Relaxed structures from a DFT study of an adlayer of atomic I on W(110)

They can include metastable forms and reference structures, such as a clean host or a free molecule. Learned potentials proposed many of the starting structures, and made any amorphous part.

A slab (I5W64), relaxed in rev-vdW-DF2 with the first 32 atoms held:
69
Lattice="10.9878 0 0 -3.6626 10.3594 0 0 0 22.5" pbc="T T F"
W 0 0 6
W 2.747 0 6
W 5.494 0 6
W 8.241 0 6
W -0.916 2.59 6
W 1.831 2.59 6
W 4.578 2.59 6
W 7.325 2.59 6
W -1.831 5.18 6
W 0.916 5.18 6
W 3.663 5.18 6
W 6.41 5.18 6
W -2.747 7.769 6
W 0 7.769 6
W 2.747 7.769 6
W 5.494 7.769 6
W 0.916 1.295 8.243
W 3.663 1.295 8.243
W 6.41 1.295 8.243
W 9.156 1.295 8.243
W 0 3.885 8.243
W 2.747 3.885 8.243
W 5.494 3.885 8.243
W 8.241 3.885 8.243
W -0.916 6.475 8.243
W 1.831 6.475 8.243
W 4.578 6.475 8.243
W 7.325 6.475 8.243
W -1.831 9.064 8.243
W 0.916 9.064 8.243
W 3.663 9.064 8.243
W 6.41 9.064 8.243
W 5.496 0 10.497
W -0.91 2.597 10.478
W 1.822 2.581 10.477
W 4.578 2.604 10.484
W 7.316 2.586 10.487
W 0.916 5.176 10.492
W 3.663 5.178 10.485
W 6.406 5.167 10.479
W 9.153 5.179 10.49
W -2.747 7.767 10.494
W -0.005 7.783 10.491
W 2.742 7.76 10.473
W 5.492 7.783 10.477
W -3.658 10.358 10.494
W -0.907 10.357 10.491
W 4.582 10.356 10.489
W 0.88 1.316 12.644
W 1.806 6.495 12.648
W 4.55 6.498 12.647
W 3.652 1.306 12.666
W 6.368 1.341 12.664
W 9.183 1.283 12.66
W 0.054 3.853 12.694
W 2.724 3.877 12.676
W 5.551 3.869 12.688
W 8.225 3.929 12.671
W -0.892 6.444 12.671
W 7.317 6.485 12.652
W 0.952 9.021 12.672
W 3.659 9.039 12.681
W -1.84 9.052 12.736
W 6.399 9.084 12.676
I 7.704 0.384 14.973
I -1.251 4.736 15.019
I 4.15 4.846 14.972
I -0.209 10.09 15.013
I 7.46 8.054 15.06

A slab (I6W64), relaxed in rev-vdW-DF2 with the first 32 atoms held:
70
Lattice="10.9878 0 0 -3.6626 10.3594 0 0 0 22.5" pbc="T T F"
W 0 0 6
W 2.747 0 6
W 5.494 0 6
W 8.241 0 6
W -0.916 2.59 6
W 1.831 2.59 6
W 4.578 2.59 6
W 7.325 2.59 6
W -1.831 5.18 6
W 0.916 5.18 6
W 3.663 5.18 6
W 6.41 5.18 6
W -2.747 7.769 6
W 0 7.769 6
W 2.747 7.769 6
W 5.494 7.769 6
W 0.916 1.295 8.243
W 3.663 1.295 8.243
W 6.41 1.295 8.243
W 9.156 1.295 8.243
W 0 3.885 8.243
W 2.747 3.885 8.243
W 5.494 3.885 8.243
W 8.241 3.885 8.243
W -0.916 6.475 8.243
W 1.831 6.475 8.243
W 4.578 6.475 8.243
W 7.325 6.475 8.243
W -1.831 9.064 8.243
W 0.916 9.064 8.243
W 3.663 9.064 8.243
W 6.41 9.064 8.243
W 5.504 0.002 10.467
W 8.239 0.001 10.493
W -0.913 2.595 10.477
W 1.831 2.588 10.493
W 4.574 2.593 10.49
W 7.327 2.579 10.467
W -1.822 5.175 10.498
W 0.913 5.182 10.513
W 3.665 5.181 10.493
W 6.412 5.192 10.481
W -2.736 7.762 10.514
W 0.008 7.763 10.498
W 2.743 7.765 10.477
W 5.509 7.774 10.48
W 7.326 10.343 10.48
W -0.927 10.353 10.481
W 3.688 1.306 12.637
W 9.132 1.315 12.647
W 8.259 3.84 12.646
W 5.492 3.857 12.637
W 0.965 9.062 12.646
W 3.635 9.081 12.647
W 0.955 1.278 12.663
W 6.423 1.286 12.678
W -0.022 3.888 12.688
W 2.725 3.901 12.726
W 4.608 6.443 12.663
W 1.821 6.495 12.688
W 7.255 6.495 12.689
W 6.468 9.023 12.688
W -1.873 9.124 12.688
W -0.878 6.448 12.762
I 5.158 2.181 15.032
I 8.415 5.373 15.007
I -0.43 8.404 15.007
I 5.117 9.978 14.979
I 1.026 2.768 15.065
I 3.227 5.882 15.065

A slab (I6W64), relaxed in rev-vdW-DF2 with the first 32 atoms held:
70
Lattice="10.9878 0 0 -3.6626 10.3594 0 0 0 22.5" pbc="T T F"
W 0 0 6
W 2.747 0 6
W 5.494 0 6
W 8.241 0 6
W -0.916 2.59 6
W 1.831 2.59 6
W 4.578 2.59 6
W 7.325 2.59 6
W -1.831 5.18 6
W 0.916 5.18 6
W 3.663 5.18 6
W 6.41 5.18 6
W -2.747 7.769 6
W 0 7.769 6
W 2.747 7.769 6
W 5.494 7.769 6
W 0.916 1.295 8.243
W 3.663 1.295 8.243
W 6.41 1.295 8.243
W 9.156 1.295 8.243
W 0 3.885 8.243
W 2.747 3.885 8.243
W 5.494 3.885 8.243
W 8.241 3.885 8.243
W -0.916 6.475 8.243
W 1.831 6.475 8.243
W 4.578 6.475 8.243
W 7.325 6.475 8.243
W -1.831 9.064 8.243
W 0.916 9.064 8.243
W 3.663 9.064 8.243
W 6.41 9.064 8.243
W 8.236 0 10.495
W -0.921 2.606 10.481
W 1.834 2.592 10.482
W 4.58 2.602 10.475
W 7.33 2.59 10.495
W -1.828 5.178 10.5
W 0.907 5.175 10.472
W 3.676 5.185 10.484
W 6.413 5.179 10.509
W 0.009 7.774 10.472
W 2.744 7.771 10.5
W 5.491 7.77 10.509
W 8.227 7.765 10.484
W 1.837 10.344 10.48
W 7.324 10.347 10.476
W -0.917 10.357 10.482
W 0.907 1.32 12.639
W 3.671 1.269 12.64
W -0.872 6.473 12.644
W 1.788 6.476 12.645
W 6.399 1.295 12.652
W 9.166 1.295 12.652
W 2.758 3.837 12.656
W 8.254 3.847 12.748
W -0.031 3.89 12.676
W 5.415 3.902 12.692
W 4.63 6.428 12.693
W 7.272 6.522 12.693
W 6.489 9.046 12.693
W -1.842 9.112 12.657
W 0.946 9.059 12.677
W 3.65 9.102 12.748
I 6.519 2.829 15.037
I 1.274 3.033 15.017
I 8.736 5.817 15.009
I 3.168 7.131 15.011
I -0.358 9.916 15.017
I 5.385 10.12 15.037

A slab (I6W64), relaxed in rev-vdW-DF2 with the first 32 atoms held:
70
Lattice="10.9878 0 0 -3.6626 10.3594 0 0 0 22.5" pbc="T T F"
W 0 0 6
W 2.747 0 6
W 5.494 0 6
W 8.241 0 6
W -0.916 2.59 6
W 1.831 2.59 6
W 4.578 2.59 6
W 7.325 2.59 6
W -1.831 5.18 6
W 0.916 5.18 6
W 3.663 5.18 6
W 6.41 5.18 6
W -2.747 7.769 6
W 0 7.769 6
W 2.747 7.769 6
W 5.494 7.769 6
W 0.916 1.295 8.243
W 3.663 1.295 8.243
W 6.41 1.295 8.243
W 9.156 1.295 8.243
W 0 3.885 8.243
W 2.747 3.885 8.243
W 5.494 3.885 8.243
W 8.241 3.885 8.243
W -0.916 6.475 8.243
W 1.831 6.475 8.243
W 4.578 6.475 8.243
W 7.325 6.475 8.243
W -1.831 9.064 8.243
W 0.916 9.064 8.243
W 3.663 9.064 8.243
W 6.41 9.064 8.243
W 2.748 0.002 10.508
W 5.493 0.004 10.488
W -0.91 2.589 10.505
W 1.827 2.596 10.498
W 4.579 2.582 10.481
W 7.32 2.594 10.464
W -1.828 5.17 10.483
W 0.924 5.183 10.481
W 3.669 5.188 10.475
W 6.418 5.17 10.494
W -2.742 7.775 10.474
W -0.006 7.774 10.494
W 2.741 7.774 10.497
W 5.49 7.757 10.472
W -3.66 10.355 10.481
W 4.576 10.357 10.491
W 9.117 1.317 12.627
W 1.855 6.44 12.641
W 7.322 6.482 12.642
W 0.919 1.282 12.744
W 3.685 1.29 12.663
W 6.391 1.322 12.673
W 0.004 3.916 12.701
W 2.725 3.91 12.664
W 5.54 3.863 12.656
W 8.269 3.882 12.702
W -0.909 6.474 12.664
W 4.53 6.496 12.682
W 3.697 9.007 12.665
W 6.416 9.044 12.657
W -1.851 9.077 12.659
W 0.917 9.071 12.753
I 10.256 0.238 14.997
I 2.545 2.325 15.023
I 5.866 5.571 14.985
I -0.721 8.116 15.038
I 2.61 10.092 15.026
I -1.321 4.087 15.209

A slab (I6W64), relaxed in rev-vdW-DF2 with the first 32 atoms held:
70
Lattice="10.9878 0 0 -3.6626 10.3594 0 0 0 22.5" pbc="T T F"
W 0 0 6
W 2.747 0 6
W 5.494 0 6
W 8.241 0 6
W -0.916 2.59 6
W 1.831 2.59 6
W 4.578 2.59 6
W 7.325 2.59 6
W -1.831 5.18 6
W 0.916 5.18 6
W 3.663 5.18 6
W 6.41 5.18 6
W -2.747 7.769 6
W 0 7.769 6
W 2.747 7.769 6
W 5.494 7.769 6
W 0.916 1.295 8.243
W 3.663 1.295 8.243
W 6.41 1.295 8.243
W 9.156 1.295 8.243
W 0 3.885 8.243
W 2.747 3.885 8.243
W 5.494 3.885 8.243
W 8.241 3.885 8.243
W -0.916 6.475 8.243
W 1.831 6.475 8.243
W 4.578 6.475 8.243
W 7.325 6.475 8.243
W -1.831 9.064 8.243
W 0.916 9.064 8.243
W 3.663 9.064 8.243
W 6.41 9.064 8.243
W 8.258 0 10.481
W 10.985 0.002 10.5
W 1.833 2.599 10.472
W 4.577 2.587 10.482
W 7.327 2.592 10.482
W 10.071 2.58 10.472
W -1.831 5.194 10.484
W 0.918 5.177 10.5
W 3.646 5.18 10.481
W 6.421 5.185 10.475
W -2.749 7.772 10.509
W 0.001 7.767 10.509
W 2.749 7.765 10.495
W 5.492 7.774 10.494
W -0.916 10.345 10.484
W 1.82 10.354 10.476
W 0.899 1.335 12.644
W 6.436 1.295 12.64
W 0.016 3.844 12.644
W 5.467 3.884 12.64
W 3.712 1.3 12.656
W 9.172 1.268 12.677
W 2.731 3.911 12.677
W 8.192 3.879 12.656
W 7.369 6.406 12.692
W -0.978 6.508 12.694
W 1.871 6.475 12.748
W 4.582 6.465 12.652
W -1.769 9.031 12.694
W 0.872 9.133 12.692
W 3.659 9.074 12.652
W 6.37 9.065 12.748
I 7.928 2.212 15.017
I 3.976 2.969 15.017
I 0.169 5.359 15.012
I 5.99 7.095 15.035
I 2.251 8.444 15.035
I -2.917 10.179 15.012

A slab (I7W64), relaxed in rev-vdW-DF2 with the first 32 atoms held:
71
Lattice="10.9878 0 0 -3.6626 10.3594 0 0 0 22.5" pbc="T T F"
W 0 0 6
W 2.747 0 6
W 5.494 0 6
W 8.241 0 6
W -0.916 2.59 6
W 1.831 2.59 6
W 4.578 2.59 6
W 7.325 2.59 6
W -1.831 5.18 6
W 0.916 5.18 6
W 3.663 5.18 6
W 6.41 5.18 6
W -2.747 7.769 6
W 0 7.769 6
W 2.747 7.769 6
W 5.494 7.769 6
W 0.916 1.295 8.243
W 3.663 1.295 8.243
W 6.41 1.295 8.243
W 9.156 1.295 8.243
W 0 3.885 8.243
W 2.747 3.885 8.243
W 5.494 3.885 8.243
W 8.241 3.885 8.243
W -0.916 6.475 8.243
W 1.831 6.475 8.243
W 4.578 6.475 8.243
W 7.325 6.475 8.243
W -1.831 9.064 8.243
W 0.916 9.064 8.243
W 3.663 9.064 8.243
W 6.41 9.064 8.243
W 2.738 0.003 10.489
W 10.981 0.001 10.496
W 1.833 2.589 10.493
W 4.572 2.598 10.489
W 7.325 2.588 10.476
W 10.071 2.587 10.49
W -1.829 5.178 10.495
W 0.918 5.181 10.49
W 3.659 5.185 10.496
W 6.407 5.18 10.49
W -2.748 7.772 10.49
W 0.002 7.771 10.476
W 2.755 7.775 10.491
W 5.503 7.763 10.495
W 4.576 10.35 10.491
W 1.834 10.357 10.452
W 3.709 1.262 12.603
W 9.127 1.301 12.636
W 0.039 3.858 12.614
W 5.474 3.911 12.635
W 1.816 6.5 12.636
W 7.35 6.457 12.634
W -1.863 9.075 12.635
W 3.635 9.084 12.624
W 6.426 1.288 12.672
W 8.23 3.871 12.737
W -0.906 6.489 12.737
W 0.928 9.051 12.672
W 0.911 1.286 12.751
W 2.754 3.892 12.751
W 4.585 6.479 12.752
W 6.407 9.057 12.752
I 2.636 2.02 15.036
I -1.075 4.645 15.022
I 10.084 0.582 15.118
I 6.481 2.875 15.054
I 2.812 5.836 15.118
I 6.388 7.136 15.112
I -0.55 8.469 15.054

A slab (I7W64), relaxed in rev-vdW-DF2 with the first 32 atoms held:
71
Lattice="10.9878 0 0 -3.6626 10.3594 0 0 0 22.5" pbc="T T F"
W 0 0 6
W 2.747 0 6
W 5.494 0 6
W 8.241 0 6
W -0.916 2.59 6
W 1.831 2.59 6
W 4.578 2.59 6
W 7.325 2.59 6
W -1.831 5.18 6
W 0.916 5.18 6
W 3.663 5.18 6
W 6.41 5.18 6
W -2.747 7.769 6
W 0 7.769 6
W 2.747 7.769 6
W 5.494 7.769 6
W 0.916 1.295 8.243
W 3.663 1.295 8.243
W 6.41 1.295 8.243
W 9.156 1.295 8.243
W 0 3.885 8.243
W 2.747 3.885 8.243
W 5.494 3.885 8.243
W 8.241 3.885 8.243
W -0.916 6.475 8.243
W 1.831 6.475 8.243
W 4.578 6.475 8.243
W 7.325 6.475 8.243
W -1.831 9.064 8.243
W 0.916 9.064 8.243
W 3.663 9.064 8.243
W 6.41 9.064 8.243
W 0 0.015 10.471
W 5.487 0.006 10.498
W -0.915 2.59 10.486
W 1.829 2.576 10.494
W 4.578 2.59 10.469
W 7.327 2.604 10.494
W 0.921 5.193 10.462
W 3.669 5.174 10.497
W 6.414 5.181 10.505
W 9.156 5.164 10.471
W -2.747 7.769 10.493
W 0.002 7.767 10.479
W 2.747 7.769 10.499
W 5.492 7.771 10.479
W 4.573 10.345 10.462
W -0.92 10.358 10.505
W 9.168 1.252 12.613
W -0.012 3.927 12.613
W 7.37 6.439 12.636
W 1.813 6.489 12.648
W 3.681 9.049 12.648
W -1.876 9.099 12.635
W 3.661 1.322 12.677
W 6.389 1.284 12.661
W 2.768 3.895 12.662
W 5.495 3.857 12.677
W -0.901 6.457 12.662
W 4.58 6.49 12.748
W 0.914 9.048 12.748
W 6.395 9.082 12.662
W 0.935 1.304 12.768
W 8.222 3.876 12.766
I -0.914 2.588 14.923
I 2.897 5.545 15.035
I 6.251 7.534 15.001
I -0.756 8.002 15.001
I 2.596 9.992 15.035
I 2.603 1.449 15.255
I 6.555 3.729 15.254

A slab (I7W64), relaxed in rev-vdW-DF2 with the first 32 atoms held:
71
Lattice="10.9878 0 0 -3.6626 10.3594 0 0 0 22.5" pbc="T T F"
W 0 0 6
W 2.747 0 6
W 5.494 0 6
W 8.241 0 6
W -0.916 2.59 6
W 1.831 2.59 6
W 4.578 2.59 6
W 7.325 2.59 6
W -1.831 5.18 6
W 0.916 5.18 6
W 3.663 5.18 6
W 6.41 5.18 6
W -2.747 7.769 6
W 0 7.769 6
W 2.747 7.769 6
W 5.494 7.769 6
W 0.916 1.295 8.243
W 3.663 1.295 8.243
W 6.41 1.295 8.243
W 9.156 1.295 8.243
W 0 3.885 8.243
W 2.747 3.885 8.243
W 5.494 3.885 8.243
W 8.241 3.885 8.243
W -0.916 6.475 8.243
W 1.831 6.475 8.243
W 4.578 6.475 8.243
W 7.325 6.475 8.243
W -1.831 9.064 8.243
W 0.916 9.064 8.243
W 3.663 9.064 8.243
W 6.41 9.064 8.243
W 2.748 0.015 10.471
W 5.489 -0.001 10.505
W 8.234 0.006 10.498
W -0.914 2.603 10.494
W 1.831 2.59 10.486
W 4.576 2.576 10.494
W 7.325 2.59 10.469
W -1.827 5.181 10.505
W 0.915 5.164 10.471
W 3.668 5.194 10.462
W 6.417 5.174 10.498
W -2.749 7.772 10.479
W 0 7.769 10.494
W 2.749 7.767 10.479
W 5.494 7.769 10.499
W 7.32 10.345 10.462
W 0.928 1.252 12.613
W 2.735 3.928 12.613
W -0.871 6.439 12.635
W 4.56 6.489 12.649
W 6.427 9.05 12.649
W 0.871 9.1 12.635
W 6.408 1.324 12.677
W 9.135 1.283 12.661
W 5.515 3.897 12.661
W 8.242 3.857 12.677
W 1.846 6.458 12.663
W 7.326 6.49 12.748
W 3.661 9.049 12.748
W -1.846 9.082 12.663
W 3.682 1.304 12.767
W -0.02 3.876 12.767
I 1.832 2.589 14.922
I 5.644 5.545 15.035
I -1.99 7.536 15.002
I 1.99 8.003 15.002
I 5.343 9.994 15.035
I 5.348 1.449 15.255
I 9.303 3.73 15.255

A slab (I7W64), relaxed in rev-vdW-DF2 with the first 32 atoms held:
71
Lattice="10.9878 0 0 -3.6626 10.3594 0 0 0 22.5" pbc="T T F"
W 0 0 6
W 2.747 0 6
W 5.494 0 6
W 8.241 0 6
W -0.916 2.59 6
W 1.831 2.59 6
W 4.578 2.59 6
W 7.325 2.59 6
W -1.831 5.18 6
W 0.916 5.18 6
W 3.663 5.18 6
W 6.41 5.18 6
W -2.747 7.769 6
W 0 7.769 6
W 2.747 7.769 6
W 5.494 7.769 6
W 0.916 1.295 8.243
W 3.663 1.295 8.243
W 6.41 1.295 8.243
W 9.156 1.295 8.243
W 0 3.885 8.243
W 2.747 3.885 8.243
W 5.494 3.885 8.243
W 8.241 3.885 8.243
W -0.916 6.475 8.243
W 1.831 6.475 8.243
W 4.578 6.475 8.243
W 7.325 6.475 8.243
W -1.831 9.064 8.243
W 0.916 9.064 8.243
W 3.663 9.064 8.243
W 6.41 9.064 8.243
W 5.496 0.004 10.492
W 8.235 -0.001 10.479
W -0.905 2.608 10.47
W 1.831 2.596 10.481
W 4.585 2.587 10.489
W 7.311 2.584 10.491
W -1.829 5.178 10.494
W 0.907 5.173 10.492
W 3.679 5.186 10.475
W 6.407 5.183 10.469
W 0.002 7.774 10.479
W 2.736 7.757 10.463
W 5.501 7.775 10.494
W 8.233 7.776 10.503
W 7.322 10.343 10.478
W -0.914 10.357 10.507
W 0.886 1.301 12.631
W 9.175 1.32 12.621
W 2.751 3.853 12.616
W 8.257 3.915 12.645
W 3.639 9.084 12.618
W 3.664 1.25 12.677
W 6.416 1.333 12.738
W 5.476 3.897 12.684
W 4.588 6.442 12.669
W -0.874 6.451 12.65
W 1.822 6.497 12.679
W 7.29 6.492 12.672
W 0.962 9.019 12.662
W -1.844 9.057 12.736
W 6.396 9.101 12.715
W 0.012 3.868 12.753
I 8.164 0.056 14.948
I 1.599 2.751 14.983
I -1.43 4.9 15.023
I 7.412 7.999 15.112
I -0.119 9.794 15.067
I 5.778 2.898 15.249
I 3.217 6.49 15.171

A slab (I8W64), relaxed in rev-vdW-DF2 with the first 32 atoms held:
72
Lattice="10.9878 0 0 -3.6626 10.3594 0 0 0 22.5" pbc="T T F"
W 0 0 6
W 2.747 0 6
W 5.494 0 6
W 8.241 0 6
W -0.916 2.59 6
W 1.831 2.59 6
W 4.578 2.59 6
W 7.325 2.59 6
W -1.831 5.18 6
W 0.916 5.18 6
W 3.663 5.18 6
W 6.41 5.18 6
W -2.747 7.769 6
W 0 7.769 6
W 2.747 7.769 6
W 5.494 7.769 6
W 0.916 1.295 8.243
W 3.663 1.295 8.243
W 6.41 1.295 8.243
W 9.156 1.295 8.243
W 0 3.885 8.243
W 2.747 3.885 8.243
W 5.494 3.885 8.243
W 8.241 3.885 8.243
W -0.916 6.475 8.243
W 1.831 6.475 8.243
W 4.578 6.475 8.243
W 7.325 6.475 8.243
W -1.831 9.064 8.243
W 0.916 9.064 8.243
W 3.663 9.064 8.243
W 6.41 9.064 8.243
W 0 0 10.486
W 2.742 0.003 10.487
W 5.494 0 10.486
W 1.831 2.59 10.486
W 4.583 2.587 10.487
W 7.325 2.59 10.487
W 10.068 2.593 10.487
W -1.831 5.18 10.486
W 0.92 5.176 10.487
W 3.663 5.18 10.487
W 6.405 5.183 10.487
W -2.743 7.766 10.488
W 0 7.769 10.487
W 2.743 7.773 10.487
W 5.494 7.769 10.487
W 4.583 10.356 10.488
W 0.884 1.317 12.611
W 6.441 1.272 12.611
W 2.78 3.862 12.612
W 8.209 3.909 12.611
W -0.884 6.452 12.612
W 4.546 6.497 12.611
W 6.442 9.043 12.611
W 0.884 9.087 12.611
W 3.663 1.295 12.752
W 9.158 1.295 12.751
W 0 3.885 12.752
W 5.494 3.885 12.752
W 1.831 6.475 12.752
W 7.326 6.473 12.751
W -1.831 9.065 12.752
W 3.663 9.065 12.752
I 1.894 0.602 15.074
I 5.43 1.988 15.074
I 9.219 3.191 15.074
I 1.766 4.577 15.073
I 5.558 5.782 15.073
I -1.895 7.167 15.074
I 1.894 8.373 15.074
I 5.429 9.755 15.074

A slab (I8W64), relaxed in rev-vdW-DF2 with the first 32 atoms held:
72
Lattice="10.9878 0 0 -3.6626 10.3594 0 0 0 22.5" pbc="T T F"
W 0 0 6
W 2.747 0 6
W 5.494 0 6
W 8.241 0 6
W -0.916 2.59 6
W 1.831 2.59 6
W 4.578 2.59 6
W 7.325 2.59 6
W -1.831 5.18 6
W 0.916 5.18 6
W 3.663 5.18 6
W 6.41 5.18 6
W -2.747 7.769 6
W 0 7.769 6
W 2.747 7.769 6
W 5.494 7.769 6
W 0.916 1.295 8.243
W 3.663 1.295 8.243
W 6.41 1.295 8.243
W 9.156 1.295 8.243
W 0 3.885 8.243
W 2.747 3.885 8.243
W 5.494 3.885 8.243
W 8.241 3.885 8.243
W -0.916 6.475 8.243
W 1.831 6.475 8.243
W 4.578 6.475 8.243
W 7.325 6.475 8.243
W -1.831 9.064 8.243
W 0.916 9.064 8.243
W 3.663 9.064 8.243
W 6.41 9.064 8.243
W 5.525 0.008 10.469
W 8.243 0 10.465
W -0.918 2.598 10.503
W 1.812 2.596 10.494
W 4.577 2.587 10.477
W 7.308 2.585 10.472
W -1.823 5.175 10.484
W 0.902 5.179 10.513
W 3.661 5.174 10.484
W 6.406 5.191 10.507
W -2.742 7.771 10.524
W -0.002 7.779 10.476
W 2.744 7.772 10.461
W 5.481 7.777 10.487
W -3.644 10.355 10.493
W -0.917 10.35 10.468
W 1.007 1.262 12.642
W 6.489 1.289 12.646
W 2.758 3.852 12.629
W 8.217 3.886 12.599
W 4.501 6.504 12.615
W 0.946 9.055 12.57
W 6.381 9.088 12.62
W 3.648 1.314 12.65
W 9.159 1.319 12.65
W 1.83 6.44 12.677
W -0.943 6.484 12.671
W 7.31 6.452 12.744
W 5.466 3.881 12.756
W -1.837 9.075 12.792
W 3.669 9.071 12.772
W -0.029 3.896 12.918
I -0.346 1.84 15.012
I 5.083 1.908 15.014
I 9.002 5.078 14.984
I 0.008 8.212 14.979
I 1.831 4.798 15.076
I 5.389 5.63 15.074
I 7.443 8.699 15.149
I 3.672 9.187 15.506

A slab (I9W64), relaxed in rev-vdW-DF2 with the first 32 atoms held:
73
Lattice="10.9878 0 0 -3.6626 10.3594 0 0 0 22.5" pbc="T T F"
W 0 0 6
W 2.747 0 6
W 5.494 0 6
W 8.241 0 6
W -0.916 2.59 6
W 1.831 2.59 6
W 4.578 2.59 6
W 7.325 2.59 6
W -1.831 5.18 6
W 0.916 5.18 6
W 3.663 5.18 6
W 6.41 5.18 6
W -2.747 7.769 6
W 0 7.769 6
W 2.747 7.769 6
W 5.494 7.769 6
W 0.916 1.295 8.243
W 3.663 1.295 8.243
W 6.41 1.295 8.243
W 9.156 1.295 8.243
W 0 3.885 8.243
W 2.747 3.885 8.243
W 5.494 3.885 8.243
W 8.241 3.885 8.243
W -0.916 6.475 8.243
W 1.831 6.475 8.243
W 4.578 6.475 8.243
W 7.325 6.475 8.243
W -1.831 9.064 8.243
W 0.916 9.064 8.243
W 3.663 9.064 8.243
W 6.41 9.064 8.243
W -0.004 0.01 10.5
W 2.742 0.004 10.498
W 5.512 0.004 10.461
W -0.912 2.592 10.475
W 1.83 2.589 10.487
W 4.587 2.583 10.486
W 7.328 2.572 10.461
W 0.906 5.187 10.504
W 3.663 5.181 10.487
W 6.404 5.183 10.499
W 9.148 5.179 10.462
W -0.002 7.778 10.462
W 2.746 7.765 10.475
W 5.483 7.77 10.5
W 8.237 7.772 10.536
W 4.59 10.351 10.456
W 6.505 1.228 12.573
W 0.905 1.346 12.645
W 2.776 3.865 12.612
W 8.258 3.876 12.558
W 4.526 6.468 12.645
W 0.93 9.051 12.558
W 6.352 9.105 12.63
W 0.03 3.911 12.721
W 1.817 6.437 12.721
W -0.934 6.487 12.667
W 3.666 1.298 12.758
W 9.185 1.31 12.788
W 5.492 3.88 12.758
W 7.33 6.478 12.761
W 3.658 9.032 12.788
W -1.833 9.058 12.761
I 8.984 5.018 14.916
I 0.095 7.986 14.916
I 5.535 1.913 15.001
I 2.056 0.991 15.148
I 1.739 4.597 15.068
I 5.244 5.501 15.148
I 7.345 8.403 15.076
I 9.326 1.483 15.515
I 3.542 8.842 15.515

A slab (I9W64), relaxed in rev-vdW-DF2 with the first 32 atoms held:
73
Lattice="10.9878 0 0 -3.6626 10.3594 0 0 0 22.5" pbc="T T F"
W 0 0 6
W 2.747 0 6
W 5.494 0 6
W 8.241 0 6
W -0.916 2.59 6
W 1.831 2.59 6
W 4.578 2.59 6
W 7.325 2.59 6
W -1.831 5.18 6
W 0.916 5.18 6
W 3.663 5.18 6
W 6.41 5.18 6
W -2.747 7.769 6
W 0 7.769 6
W 2.747 7.769 6
W 5.494 7.769 6
W 0.916 1.295 8.243
W 3.663 1.295 8.243
W 6.41 1.295 8.243
W 9.156 1.295 8.243
W 0 3.885 8.243
W 2.747 3.885 8.243
W 5.494 3.885 8.243
W 8.241 3.885 8.243
W -0.916 6.475 8.243
W 1.831 6.475 8.243
W 4.578 6.475 8.243
W 7.325 6.475 8.243
W -1.831 9.064 8.243
W 0.916 9.064 8.243
W 3.663 9.064 8.243
W 6.41 9.064 8.243
W 0.007 0 10.525
W 2.739 0.01 10.472
W 1.827 2.59 10.515
W 4.586 2.601 10.46
W 7.328 2.598 10.46
W 10.07 2.589 10.502
W -1.833 5.19 10.47
W 0.917 5.182 10.485
W 3.669 5.163 10.468
W 6.415 5.159 10.453
W -2.745 7.767 10.46
W -0.006 7.779 10.521
W 2.752 7.775 10.499
W 5.484 7.771 10.482
W 1.844 10.341 10.488
W 4.57 10.352 10.503
W 3.677 1.267 12.554
W 9.114 1.331 12.626
W 5.517 3.843 12.637
W -0.066 3.947 12.6
W 1.889 6.425 12.615
W 7.332 6.471 12.554
W 6.394 1.27 12.659
W 4.602 6.484 12.654
W 0.913 9.021 12.731
W -1.839 9.068 12.684
W 6.415 9.099 12.681
W 2.766 3.891 12.777
W 8.228 3.876 12.785
W -0.894 6.485 12.761
W 3.665 9.049 12.769
W 0.926 1.292 12.889
I 2.827 0.175 14.94
I 8.296 7.393 14.917
I 1 3.417 15.042
I 10.086 0.402 15.057
I 0.88 7.07 15.091
I 6.458 0.265 15.22
I 4.529 3.745 15.193
I 4.535 7.478 15.221
I 8.248 3.806 15.535

A slab (I9W64), relaxed in rev-vdW-DF2 with the first 32 atoms held:
73
Lattice="10.9878 0 0 -3.6626 10.3594 0 0 0 22.5" pbc="T T F"
W 0 0 6
W 2.747 0 6
W 5.494 0 6
W 8.241 0 6
W -0.916 2.59 6
W 1.831 2.59 6
W 4.578 2.59 6
W 7.325 2.59 6
W -1.831 5.18 6
W 0.916 5.18 6
W 3.663 5.18 6
W 6.41 5.18 6
W -2.747 7.769 6
W 0 7.769 6
W 2.747 7.769 6
W 5.494 7.769 6
W 0.916 1.295 8.243
W 3.663 1.295 8.243
W 6.41 1.295 8.243
W 9.156 1.295 8.243
W 0 3.885 8.243
W 2.747 3.885 8.243
W 5.494 3.885 8.243
W 8.241 3.885 8.243
W -0.916 6.475 8.243
W 1.831 6.475 8.243
W 4.578 6.475 8.243
W 7.325 6.475 8.243
W -1.831 9.064 8.243
W 0.916 9.064 8.243
W 3.663 9.064 8.243
W 6.41 9.064 8.243
W 5.494 7.77 10.428
W 2.746 0.006 10.527
W 8.244 0.001 10.467
W -0.911 2.592 10.526
W 1.831 2.59 10.471
W 4.573 2.589 10.527
W 7.325 2.59 10.493
W 0.916 5.175 10.526
W 3.664 5.183 10.459
W 6.406 5.179 10.467
W 9.151 5.184 10.5
W -2.748 7.773 10.467
W -0.001 7.77 10.493
W 2.747 7.767 10.467
W 1.835 10.356 10.5
W 7.323 10.357 10.459
W 4.591 6.496 12.531
W 6.394 9.045 12.531
W 0.932 1.321 12.64
W 6.473 1.254 12.621
W 2.728 3.861 12.64
W 8.176 3.926 12.622
W -0.976 6.522 12.622
W 0.975 9.018 12.621
W 9.171 1.307 12.736
W 5.478 3.874 12.737
W 1.824 6.457 12.736
W -1.826 9.083 12.737
W -0.016 3.896 12.848
W 7.327 6.473 12.766
W 3.66 9.067 12.767
W 3.676 1.286 12.856
I 3.858 5.456 14.888
I 7.13 10.083 14.888
I 1.835 2.587 14.992
I 5.593 2.174 15.078
I 9.058 3.005 15.079
I 0.186 5.998 15.079
I -0.186 9.541 15.078
I 7.326 6.474 15.537
I 3.661 9.065 15.537
